Relaxed structures: PtTa2Te5Se

In PtTa2Te5Se, every Pt atom was replaced by Pd or Sn. Each began in the structure of PtTa2Te5Se, and the atoms and the lattice relaxed within its symmetry.

PtTa2Te5Se (Cm), relaxed in optB88-vdW (CP2K):
{"group": "Cm", "cell": {"a": 13.909, "b": 3.609, "c": 11.449, "beta": 117.88}, "sites": [["Pt", "2a", 0.4947, 0.5, 0.002], ["Se", "2a", 0.1766, 0.5, 0.5383], ["Ta", "2a", 0.178, 0.5, 0.2938], ["Ta", "2a", 0.3167, 0, 0.7026], ["Te", "2a", 0.0043, 0, 0.2426], ["Te", "2a", 0.2122, 0, 0.1249], ["Te", "2a", 0.2768, 0.5, 0.8673], ["Te", "2a", 0.3475, 0, 0.4612], ["Te", "2a", 0.4932, 0.5, 0.7672]]}

PdTa2Te5Se (Cm), relaxed in rVV10 (our DFT code):
{"group": "Cm", "cell": {"a": 13.755, "b": 3.604, "c": 11.375, "beta": 117.56}, "sites": [["Pd", "2a", 0.0051, 0, 0.9979], ["Se", "2a", 0.3239, 0, 0.4626], ["Ta", "2a", 0.1832, 0.5, 0.2959], ["Ta", "2a", 0.3234, 0, 0.7075], ["Te", "2a", 0.0048, 0, 0.2329], ["Te", "2a", 0.1497, 0.5, 0.5391], ["Te", "2a", 0.2246, 0, 0.1305], ["Te", "2a", 0.2863, 0.5, 0.876], ["Te", "2a", 0.4989, 0.5, 0.7576]]}

PdTa2Te5Se (Cm), relaxed in optB88-vdW (CP2K):
{"group": "Cm", "cell": {"a": 13.905, "b": 3.616, "c": 11.446, "beta": 117.81}, "sites": [["Pd", "2a", 0.4945, 0.5, 0.0022], ["Se", "2a", 0.1768, 0.5, 0.5376], ["Ta", "2a", 0.1782, 0.5, 0.2941], ["Ta", "2a", 0.3162, 0, 0.7022], ["Te", "2a", 0.005, 0, 0.2438], ["Te", "2a", 0.2119, 0, 0.125], ["Te", "2a", 0.2765, 0.5, 0.8667], ["Te", "2a", 0.3481, 0, 0.4615], ["Te", "2a", 0.4926, 0.5, 0.7669]]}

SnTa2Te5Se (Cm), relaxed in rVV10 (our DFT code):
{"group": "Cm", "cell": {"a": 13.581, "b": 3.542, "c": 11.714, "beta": 109.3}, "sites": [["Se", "2a", 0.1754, 0.5, 0.5444], ["Sn", "2a", 0.4931, 0.5, 0.003], ["Ta", "2a", 0.1915, 0.5, 0.3077], ["Ta", "2a", 0.3033, 0, 0.6887], ["Te", "2a", 0.0215, 0, 0.2819], ["Te", "2a", 0.2359, 0, 0.1411], ["Te", "2a", 0.2514, 0.5, 0.8506], ["Te", "2a", 0.35, 0, 0.4528], ["Te", "2a", 0.4779, 0.5, 0.7298]]}

SnTa2Te5Se (Cm), relaxed in optB88-vdW (CP2K):
{"group": "Cm", "cell": {"a": 13.729, "b": 3.575, "c": 11.738, "beta": 109.89}, "sites": [["Se", "2a", 0.1773, 0.5, 0.5443], ["Sn", "2a", 0.4904, 0.5, 0.0025], ["Ta", "2a", 0.1925, 0.5, 0.3082], ["Ta", "2a", 0.3042, 0, 0.6877], ["Te", "2a", 0.026, 0, 0.2848], ["Te", "2a", 0.2328, 0, 0.1419], ["Te", "2a", 0.2523, 0.5, 0.8463], ["Te", "2a", 0.3485, 0, 0.4532], ["Te", "2a", 0.476, 0.5, 0.731]]}
